Relaxed surfaces of Ta2SiCa3 (P4/nmm)

Miller indices refer to the conventional cell with roughly a = 3.5 Å, c = 26.5 Å. A slab's termination, or an adsorbate's site, needn't be the most stable one. Unless it was free, the lattice is the bulk crystal's, which may come from another functional.

A (001) slab (6 Ca, 2 Si and 4 Ta atoms), relaxed in r2SCAN with the first 7 atoms held:
12
Lattice="3.4594 0 0 0 3.4594 0 0 0 38.5982" pbc="T T F"
Ca 2.595 2.595 13.772
Ca 0.865 0.865 16.906
Ca 2.595 2.595 20.095
Si 0.865 0.865 22.093
Ta 2.595 2.595 23.265
Ta 0.865 0.865 24.817
Ta 2.595 2.595 26.366
Ca 2.595 2.595 7.629
Ca 0.865 0.865 10.651
Ta 0.865 0.865 27.921
Si 2.595 2.595 29.095
Ca 0.865 0.865 31.041

A (001) slab (12 Ca, 4 Si and 8 Ta atoms), relaxed in r2SCAN:
24
Lattice="3.4594 0 0 0 6.9187 0 0 0 38.66" pbc="T T F"
Ca 1.787 2.855 7.368
Ca 3.391 6.315 7.37
Ca 1.54 0.878 10.53
Ca 0.182 4.337 10.529
Ca 2.59 2.604 13.835
Ca 2.59 6.063 13.835
Si 0.862 0.875 15.826
Si 0.859 4.335 15.826
Ta 2.59 2.606 16.994
Ta 2.59 6.065 16.994
Ta 0.861 0.876 18.547
Ta 0.86 4.336 18.548
Ta 2.59 2.606 20.093
Ta 2.59 6.066 20.093
Ta 0.86 0.876 21.646
Ta 0.861 4.336 21.646
Si 2.589 2.607 22.815
Si 2.592 6.066 22.814
Ca 0.861 0.877 24.805
Ca 0.86 4.337 24.805
Ca 1.913 2.604 28.11
Ca 3.271 6.063 28.109
Ca 1.663 0.626 31.27
Ca 0.06 4.085 31.27
